Relaxed structures: Pnma TiSi(110) on P-43m Cu3TaS4(100)

3 cells of TiSi(110) on 4 of Cu3TaS4(100), with [1-10] along [011]; the film is strained by +3.5% and +3.0% in the plane and −1.2% along its normal. The learned potential PET-MAD placed the film on the substrate, for up to three pairs of terminations. DFT then relaxed up to 6 Å on each side of the interface, with the rest of the substrate held and the rest of the film rigid, and the same atoms of each slab alone.

The interface (48 Cu, 64 S, 48 Si, 16 Ta and 48 Ti atoms), relaxed in r2SCAN+rVV10:
224
Lattice="5.4481 5.4481 0 -10.8961 10.8961 0 0 0 48" pbc="T T F"
Cu 2.723 2.725 7.226
Cu -2.725 8.173 7.226
S 1.382 1.383 8.389
S -1.34 4.107 8.384
S 4.068 4.066 8.387
S -4.066 6.831 8.389
S 1.344 6.791 8.381
S -1.38 9.514 8.387
S -6.788 9.556 8.384
S -4.105 12.239 8.381
Ta -2.722 2.724 9.568
Ta -8.17 8.172 9.568
Cu 0.003 2.796 9.719
Cu 2.644 5.447 9.719
Cu -2.652 5.451 9.717
Cu 0 8.092 9.72
Cu -5.445 8.243 9.719
Cu -8.1 10.899 9.717
Cu -2.804 10.895 9.719
Cu -5.448 13.54 9.72
Ta 2.726 2.725 9.759
Ta -2.722 8.174 9.759
S 4.035 6.858 10.963
S 1.412 9.481 10.964
S -1.414 12.306 10.963
S -4.036 14.929 10.964
S 1.392 4.053 11.078
S -1.396 6.84 11.079
S -4.056 9.502 11.078
S -6.844 12.288 11.079
Cu 2.723 2.724 12.449
Cu -2.725 8.172 12.449
Cu 2.724 8.171 12.371
Cu -2.724 13.619 12.371
S 1.391 1.391 13.797
S -1.391 4.057 13.797
S 4.057 4.057 13.797
S -4.057 6.839 13.797
S 1.391 6.839 13.797
S -6.839 9.505 13.797
S -1.391 9.505 13.797
S -4.057 12.287 13.797
Ta -2.724 2.724 15.13
Cu 0 2.724 15.13
Ta 2.724 2.724 15.13
Cu -2.724 5.448 15.13
Cu 2.724 5.448 15.13
Ta -8.172 8.172 15.13
Cu -5.448 8.172 15.13
Ta -2.724 8.172 15.13
Cu 0 8.172 15.13
Cu -8.172 10.896 15.13
Cu -2.724 10.896 15.13
Cu -5.448 13.62 15.13
S -1.391 1.391 16.464
S -4.057 4.057 16.464
S 1.391 4.057 16.464
S -6.839 6.839 16.464
S -1.391 6.839 16.464
S -9.505 9.505 16.464
S -4.057 9.505 16.464
S -6.839 12.287 16.464
Cu -2.724 2.724 17.855
Cu 2.724 2.724 17.855
Cu -8.172 8.172 17.855
Cu -2.724 8.172 17.855
S 1.391 1.391 19.245
S -1.391 4.057 19.245
S 4.057 4.057 19.245
S -4.057 6.839 19.245
S 1.391 6.839 19.245
S -6.839 9.505 19.245
S -1.391 9.505 19.245
S -4.057 12.287 19.245
Ta -2.724 2.724 20.578
Cu 0 2.724 20.578
Ta 2.724 2.724 20.578
Cu -2.724 5.448 20.578
Cu 2.724 5.448 20.578
Ta -8.172 8.172 20.578
Cu -5.448 8.172 20.578
Ta -2.724 8.172 20.578
Cu 0 8.172 20.578
Cu -8.172 10.896 20.578
Cu -2.724 10.896 20.578
Cu -5.448 13.62 20.578
S -1.391 1.391 21.912
S -4.057 4.057 21.912
S 1.391 4.057 21.912
S -6.839 6.839 21.912
S -1.391 6.839 21.912
S -9.505 9.505 21.912
S -4.057 9.505 21.912
S -6.839 12.287 21.912
Cu 2.774 2.777 23.241
Cu -2.679 8.215 23.326
Cu -2.77 13.553 23.315
Cu 2.704 8.152 23.354
S 1.39 1.474 24.428
S -6.909 9.429 24.558
S -6.783 14.862 24.591
S -1.459 4.008 24.682
S 1.467 6.809 24.701
S -3.978 6.947 24.664
S -1.386 9.471 24.708
S -3.997 12.283 24.72
Cu -8.239 10.889 25.55
Cu 0.041 2.761 25.75
Cu 2.803 5.371 25.802
Cu -2.713 5.467 25.849
Cu -5.391 8.361 25.781
Cu 0.017 8.079 25.874
Cu -5.467 13.492 25.925
Cu -2.65 10.932 25.954
Ta -8.152 13.538 25.954
Ta 2.751 8.097 26.239
Ta -8.205 8.204 26.17
Ta -2.71 8.234 26.179
S -0.946 1.081 26.943
S -9.788 9.879 26.904
S -4.236 4.259 27.014
S -6.504 6.785 27.008
S -6.841 11.984 27.01
S 1.355 4.073 27.111
S -1.308 6.659 27.19
S -4.232 9.712 27.171
Si 2.664 6.398 28.627
Cu -1.249 2.71 28.687
Cu -8.487 9.739 28.733
Si -4.329 13.294 28.677
Si -0.908 9.844 28.764
Ti -5.769 16.018 29.014
Ti 1.516 8.65 29.149
Ti -2.134 12.216 29.114
Ti -5.148 11.057 29.434
Ti 2.178 3.984 29.505
Ti -1.531 7.52 29.551
Si -6.466 13.566 29.739
Si 0.695 6.276 29.889
Si -2.929 9.829 29.884
Si 0.447 2.119 30.094
Si -3.33 5.704 30.065
Si -6.812 9.282 30.119
Ti -8.141 11.709 30.598
Ti -0.942 4.429 30.674
Ti -4.502 7.988 30.706
Ti 3.35 6.95 31.097
Ti -0.298 10.516 31.112
Ti -3.896 14.166 31.114
Si -10.539 11.05 31.435
Si -3.296 3.788 31.513
Si -6.907 7.361 31.49
Si -5.64 12.309 31.7
Si 1.626 5.079 31.761
Si -2.029 8.673 31.793
Ti -6.931 14.76 32.12
Ti 0.284 7.494 32.194
Ti -3.34 11.101 32.176
Ti 0.92 2.666 32.597
Ti -2.736 6.284 32.618
Ti -6.354 9.919 32.602
Si -0.415 5.09 33.049
Si -7.66 12.367 33.016
Si -4.052 8.721 33.071
Si 4.52 6.366 33.307
Si 0.868 10.006 33.341
Si -2.753 13.632 33.326
Ti -2.14 3.207 33.733
Ti -5.771 6.847 33.738
Ti -9.395 10.483 33.701
Ti 2.13 5.672 34.206
Ti -1.502 9.304 34.206
Ti -5.134 12.936 34.206
Si 0.917 7.964 34.601
Si -2.715 11.596 34.601
Si -6.347 15.228 34.601
Si 0.384 3.788 34.889
Si -3.247 7.42 34.889
Si -6.88 11.052 34.889
Ti -0.948 6.212 35.285
Ti -4.58 9.844 35.285
Ti -8.212 13.476 35.285
Ti -0.307 1.411 35.752
Ti -3.939 5.043 35.752
Ti -7.571 8.675 35.752
Si -1.651 3.857 36.154
Si -5.283 7.489 36.154
Si -8.915 11.121 36.154
Si 3.263 5.165 36.424
Si -0.369 8.797 36.424
Si -4.001 12.429 36.424
Ti 2.088 7.461 36.87
Ti -1.544 11.093 36.87
Ti -5.176 14.725 36.87
Ti 0.887 4.443 37.318
Ti -2.745 8.075 37.318
Ti -6.377 11.707 37.318
Si -0.332 6.766 37.67
Si -3.964 10.398 37.67
Si -7.596 14.03 37.67
Si -0.839 2.559 38.003
Si -4.471 6.191 38.003
Si -8.104 9.822 38.003
Ti -2.151 5.015 38.394
Ti -5.783 8.647 38.394
Ti -9.415 12.279 38.394
Ti 3.966 5.626 38.792
Ti 0.334 9.258 38.792
Ti -3.298 12.89 38.792
Si 2.68 8.013 39.452
Si -0.952 11.645 39.452
Si -4.584 15.277 39.452
Si 2.211 3.962 39.706
Si -1.421 7.594 39.706
Si -5.053 11.226 39.706
Ti 0.849 6.168 39.76
Ti -2.783 9.8 39.76
Ti -6.415 13.432 39.76
Ti -0.211 3.354 40.271
Ti -3.843 6.986 40.271
Ti -7.475 10.618 40.271
Si -1.577 5.561 40.868
Si -5.209 9.193 40.868
Si -8.841 12.825 40.868

The strained slab of Pnma TiSi(110) alone (48 Si and 48 Ti atoms), relaxed in r2SCAN+rVV10:
96
Lattice="5.4481 5.4481 0 -10.8961 10.8961 0 0 0 25.6" pbc="T T F"
Si 2.849 6.294 6.66
Si -0.784 9.926 6.66
Si -4.415 13.558 6.66
Ti 1.423 8.615 7.254
Ti -2.209 12.247 7.254
Ti -5.841 15.879 7.254
Ti 2.247 3.894 7.76
Si 0.804 6.175 7.802
Ti -1.386 7.526 7.76
Si -2.828 9.807 7.801
Ti -5.017 11.159 7.76
Si -6.46 13.439 7.801
Si 0.388 2.094 8.095
Si -3.245 5.726 8.095
Si -6.876 9.358 8.095
Ti -0.855 4.439 8.733
Ti -4.487 8.07 8.733
Ti -8.119 11.703 8.733
Ti 3.399 6.913 9.115
Ti -0.233 10.545 9.115
Ti -3.865 14.177 9.115
Si -3.229 3.773 9.531
Si -6.861 7.405 9.531
Si -10.493 11.037 9.531
Si 1.64 5.087 9.854
Si -1.992 8.719 9.854
Si -5.624 12.352 9.854
Ti 0.32 7.497 10.204
Ti -3.312 11.129 10.204
Ti -6.944 14.761 10.204
Ti 0.953 2.654 10.671
Ti -2.679 6.286 10.671
Ti -6.311 9.918 10.671
Si -0.377 5.108 11.121
Si -4.009 8.74 11.121
Si -7.641 12.372 11.121
Si -0.901 0.936 11.372
Si -4.533 4.568 11.372
Si -8.165 8.2 11.372
Ti -2.094 3.232 11.782
Ti -5.726 6.864 11.782
Ti -9.358 10.496 11.782
Ti 2.176 5.688 12.266
Ti -1.456 9.32 12.266
Ti -5.088 12.952 12.266
Si 0.964 7.98 12.661
Si -2.668 11.612 12.661
Si -6.301 15.244 12.661
Si 0.431 3.804 12.949
Si -3.201 7.436 12.949
Si -6.833 11.068 12.949
Ti -0.902 6.228 13.345
Ti -4.534 9.86 13.345
Ti -8.166 13.492 13.345
Ti -0.261 1.427 13.812
Ti -3.893 5.059 13.812
Ti -7.525 8.691 13.812
Si -1.604 3.873 14.214
Si -5.237 7.505 14.214
Si -8.868 11.137 14.214
Si 3.309 5.181 14.484
Si -0.323 8.813 14.484
Si -3.955 12.445 14.484
Ti 2.134 7.477 14.93
Ti -1.498 11.109 14.93
Ti -5.13 14.741 14.93
Ti 0.933 4.459 15.378
Ti -2.699 8.091 15.378
Ti -6.331 11.723 15.378
Si -0.286 6.781 15.73
Si -3.918 10.413 15.73
Si -7.55 14.045 15.73
Si -0.793 2.574 16.063
Si -4.425 6.206 16.063
Si -8.057 9.838 16.063
Ti -2.105 5.031 16.454
Ti -5.737 8.663 16.454
Ti -9.369 12.295 16.454
Ti 4.012 5.642 16.852
Ti 0.38 9.274 16.852
Ti -3.252 12.906 16.852
Si 2.726 8.028 17.512
Si -0.906 11.661 17.512
Si -4.538 15.293 17.512
Si 2.257 3.978 17.766
Ti 0.895 6.183 17.82
Si -1.375 7.61 17.766
Ti -2.736 9.815 17.82
Si -5.007 11.242 17.766
Ti -6.369 13.447 17.82
Ti -0.165 3.37 18.331
Ti -3.797 7.002 18.331
Ti -7.429 10.634 18.331
Si -1.531 5.577 18.928
Si -5.163 9.209 18.928
Si -8.795 12.841 18.928

The interface (48 Cu, 64 S, 48 Si, 16 Ta and 48 Ti atoms), relaxed in r2SCAN+rVV10:
224
Lattice="5.4481 5.4481 0 -10.8961 10.8961 0 0 0 48" pbc="T T F"
Cu 2.723 2.725 7.441
Cu -2.725 8.173 7.441
S 1.382 1.383 8.604
S -1.34 4.107 8.599
S 4.068 4.066 8.601
S -4.066 6.831 8.604
S 1.344 6.791 8.595
S -1.38 9.514 8.601
S -6.788 9.556 8.599
S -4.105 12.239 8.595
Ta -2.722 2.724 9.782
Ta -8.17 8.172 9.782
Cu 0.003 2.796 9.933
Cu 2.644 5.447 9.933
Cu -2.652 5.451 9.931
Cu 0 8.092 9.934
Cu -5.445 8.243 9.933
Cu -8.1 10.899 9.931
Cu -2.804 10.895 9.933
Cu -5.448 13.54 9.934
Ta 2.726 2.725 9.973
Ta -2.722 8.174 9.973
S 4.035 6.858 11.177
S 1.412 9.481 11.178
S -1.414 12.306 11.177
S -4.036 14.929 11.178
S 1.392 4.053 11.293
S -1.396 6.84 11.293
S -4.056 9.502 11.293
S -6.844 12.288 11.293
Cu 2.724 8.171 12.585
Cu -2.724 13.619 12.585
Cu 2.723 2.724 12.663
Cu -2.725 8.172 12.663
S 1.391 1.391 14.011
S -1.391 4.057 14.011
S 4.057 4.057 14.011
S -4.057 6.839 14.011
S 1.391 6.839 14.011
S -6.839 9.505 14.011
S -1.391 9.505 14.011
S -4.057 12.287 14.011
Ta -2.724 2.724 15.345
Cu 0 2.724 15.345
Ta 2.724 2.724 15.345
Cu -2.724 5.448 15.345
Cu 2.724 5.448 15.345
Ta -8.172 8.172 15.345
Cu -5.448 8.172 15.345
Ta -2.724 8.172 15.345
Cu 0 8.172 15.345
Cu -8.172 10.896 15.345
Cu -2.724 10.896 15.345
Cu -5.448 13.62 15.345
S -1.391 1.391 16.678
S -4.057 4.057 16.678
S 1.391 4.057 16.678
S -6.839 6.839 16.678
S -1.391 6.839 16.678
S -9.505 9.505 16.678
S -4.057 9.505 16.678
S -6.839 12.287 16.678
Cu -2.724 2.724 18.069
Cu 2.724 2.724 18.069
Cu -8.172 8.172 18.069
Cu -2.724 8.172 18.069
S 1.391 1.391 19.46
S -1.391 4.057 19.46
S 4.057 4.057 19.46
S -4.057 6.839 19.46
S 1.391 6.839 19.46
S -6.839 9.505 19.46
S -1.391 9.505 19.46
S -4.057 12.287 19.46
Ta -2.724 2.724 20.793
Cu 0 2.724 20.793
Ta 2.724 2.724 20.793
Cu -2.724 5.448 20.793
Cu 2.724 5.448 20.793
Ta -8.172 8.172 20.793
Cu -5.448 8.172 20.793
Ta -2.724 8.172 20.793
Cu 0 8.172 20.793
Cu -8.172 10.896 20.793
Cu -2.724 10.896 20.793
Cu -5.448 13.62 20.793
S -1.391 1.391 22.126
S -4.057 4.057 22.126
S 1.391 4.057 22.126
S -6.839 6.839 22.126
S -1.391 6.839 22.126
S -9.505 9.505 22.126
S -4.057 9.505 22.126
S -6.839 12.287 22.126
Cu 2.759 2.778 23.5
Cu -8.133 8.168 23.512
Cu 2.671 8.15 23.529
Cu -2.661 8.198 23.561
S -1.44 4.084 24.733
S 3.969 4.122 24.824
S -9.409 12.38 24.8
S -3.968 6.869 24.889
S -6.799 9.378 24.865
S -3.895 12.28 24.854
S 1.383 6.967 25.006
S -1.282 9.412 24.974
Cu -5.42 13.662 25.847
Cu 0.093 2.904 25.86
Cu -8.106 10.905 25.916
Cu -2.633 5.474 26.056
Cu -5.456 8.012 26.145
Cu -2.556 10.911 26.146
Cu 2.718 5.51 26.152
Ta -2.625 2.797 26.32
Ta 2.77 2.777 26.319
Ta -8.155 8.177 26.344
Ta -2.655 8.162 26.376
Cu 0.1 8.28 26.483
S -1.018 1.309 27.087
S -4.235 9.728 27.108
S -9.71 9.765 27.083
S -6.541 12.103 27.056
S 1.186 4.188 27.385
S -1.258 6.6 27.462
S -3.926 4.278 27.575
S -6.727 6.766 27.608
Ti 0.671 6.107 28.933
Cu 3.37 7.148 29.007
Ti -2.856 9.852 29.078
Ti -6.452 13.368 29.119
Cu -3.8 14.429 29.068
Si 3.379 4.829 29.263
Si -0.483 8.749 29.295
Si -4.09 12.175 29.335
Si -1.098 4.441 29.634
Si -8.354 11.774 29.64
Si -4.628 8.155 29.657
Ti 1.473 3.22 29.919
Ti -2.223 6.881 29.927
Ti -5.808 10.445 30.124
Ti -3.47 3.725 30.333
Ti -7.037 7.408 30.342
Ti -10.678 11.008 30.551
Si -4.645 6.063 30.707
Si -0.908 2.446 30.852
Si -8.175 9.747 30.89
Si 0.249 7.376 31.105
Si -3.3 11.054 31.225
Si -6.971 14.625 31.24
Ti 2.571 6.172 31.477
Ti -1.035 9.817 31.558
Ti -4.651 13.451 31.577
Ti -0.415 4.986 32.044
Ti -4.015 8.634 32.103
Ti -7.65 12.225 32.085
Si 1.873 3.782 32.431
Si -1.747 7.401 32.422
Si -5.337 11.054 32.5
Si -2.297 3.254 32.669
Si -5.876 6.871 32.668
Si -9.523 10.515 32.75
Ti 0.158 1.906 33.132
Ti -3.474 5.551 33.093
Ti -7.075 9.164 33.135
Ti 0.776 7.991 33.565
Ti -2.821 11.652 33.626
Ti -6.473 15.277 33.629
Si 3.197 6.668 33.959
Si -0.406 10.301 33.979
Si -4.035 13.926 34
Si -0.945 6.137 34.294
Si -4.552 9.773 34.327
Si -8.211 13.406 34.302
Ti 1.362 4.933 34.682
Ti -2.27 8.565 34.682
Ti -5.902 12.197 34.682
Ti -1.66 3.749 35.167
Ti -5.292 7.381 35.167
Ti -8.924 11.013 35.167
Si 0.638 2.543 35.563
Si -2.994 6.175 35.563
Si -6.626 9.807 35.563
Si 1.938 7.478 35.845
Si -1.694 11.11 35.845
Si -5.326 14.742 35.845
Ti 4.367 6.127 36.212
Ti 0.735 9.759 36.212
Ti -2.897 13.391 36.212
Ti -0.438 6.783 36.737
Ti -4.07 10.415 36.737
Ti -7.702 14.047 36.737
Si 1.974 5.459 37.128
Si -1.658 9.091 37.128
Si -5.29 12.723 37.128
Si -2.137 4.903 37.36
Si -5.769 8.535 37.36
Si -9.401 12.167 37.36
Ti 0.152 3.729 37.793
Ti -3.48 7.361 37.793
Ti -7.112 10.993 37.793
Ti 2.589 7.991 38.272
Ti -1.043 11.623 38.272
Ti -4.676 15.255 38.272
Si -0.553 1.321 38.61
Si -4.185 4.953 38.61
Si -7.817 8.585 38.61
Si 0.786 6.282 39.137
Si -2.846 9.914 39.137
Si -6.478 13.546 39.137
Ti 3.175 4.951 39.299
Ti -0.457 8.583 39.299
Ti -4.089 12.215 39.299
Ti -1.689 5.562 39.716
Ti -5.321 9.194 39.716
Ti -8.953 12.826 39.716
Si 0.772 4.23 40.33
Si -2.86 7.862 40.33
Si -6.492 11.494 40.33
Si 0.093 0.22 40.597
Ti -1.132 2.619 40.613
Si -3.539 3.852 40.597
Ti -4.764 6.251 40.613
Si -7.171 7.484 40.597
Ti -8.396 9.883 40.613

The strained slab of Pnma TiSi(110) alone (48 Si and 48 Ti atoms), relaxed in r2SCAN+rVV10:
96
Lattice="5.4481 5.4481 0 -10.8961 10.8961 0 0 0 25.6" pbc="T T F"
Si 3.316 4.863 7.104
Ti 0.898 6.092 7.102
Si -0.316 8.495 7.104
Ti -2.734 9.725 7.102
Si -3.948 12.127 7.104
Ti -6.366 13.357 7.102
Si -1.012 4.518 7.377
Si -4.644 8.15 7.377
Si -8.276 11.782 7.377
Ti 1.472 3.181 7.989
Ti -2.16 6.813 7.989
Ti -5.792 10.445 7.989
Ti -3.417 3.791 8.399
Ti -7.048 7.423 8.399
Ti -10.68 11.055 8.399
Si -1.012 2.461 8.57
Si -4.644 6.093 8.57
Si -8.276 9.725 8.57
Si 0.324 7.416 9.102
Si -3.307 11.048 9.102
Si -6.94 14.68 9.102
Ti 2.627 6.193 9.4
Ti -1.005 9.825 9.4
Ti -4.637 13.457 9.4
Ti -0.364 5.002 9.925
Ti -3.996 8.634 9.925
Ti -7.628 12.266 9.925
Si 1.928 3.814 10.362
Si -1.704 7.446 10.362
Si -5.336 11.078 10.362
Si -2.198 3.268 10.577
Si -5.83 6.9 10.577
Si -9.462 10.532 10.577
Ti 0.213 1.932 10.977
Ti -3.419 5.564 10.977
Ti -7.051 9.196 10.977
Ti 0.85 8.04 11.493
Ti -2.782 11.672 11.493
Ti -6.414 15.304 11.493
Si 3.273 6.694 11.852
Si -0.359 10.327 11.852
Si -3.991 13.959 11.852
Si -0.877 6.162 12.18
Si -4.509 9.794 12.18
Si -8.141 13.426 12.18
Ti 1.423 4.971 12.556
Ti -2.209 8.604 12.556
Ti -5.841 12.236 12.556
Ti -1.599 3.788 13.04
Ti -5.231 7.42 13.04
Ti -8.863 11.052 13.04
Si 0.7 2.581 13.437
Si -2.933 6.213 13.437
Si -6.564 9.845 13.437
Si 1.999 7.517 13.718
Si -1.633 11.149 13.718
Si -5.265 14.781 13.718
Ti 4.428 6.166 14.085
Ti 0.796 9.798 14.085
Ti -2.836 13.43 14.085
Ti -0.377 6.822 14.61
Ti -4.009 10.454 14.61
Ti -7.641 14.085 14.61
Si 2.035 5.498 15.001
Si -1.597 9.13 15.001
Si -5.229 12.762 15.001
Si -2.076 4.941 15.233
Si -5.708 8.573 15.233
Si -9.34 12.205 15.233
Ti 0.213 3.768 15.666
Ti -3.419 7.4 15.666
Ti -7.051 11.032 15.666
Ti 2.65 8.03 16.146
Ti -0.982 11.662 16.146
Ti -4.614 15.294 16.146
Si -0.492 1.36 16.483
Si -4.124 4.992 16.483
Si -7.756 8.624 16.483
Si 0.847 6.32 17.01
Si -2.785 9.952 17.01
Si -6.417 13.584 17.01
Ti 3.236 4.99 17.172
Ti -0.396 8.622 17.172
Ti -4.028 12.254 17.172
Ti -1.627 5.6 17.589
Ti -5.259 9.232 17.589
Ti -8.891 12.864 17.589
Si 0.833 4.268 18.203
Si -2.799 7.9 18.203
Si -6.431 11.532 18.203
Si 0.155 0.259 18.47
Ti -1.071 2.657 18.486
Si -3.477 3.891 18.47
Ti -4.703 6.289 18.486
Si -7.109 7.523 18.47
Ti -8.335 9.921 18.486
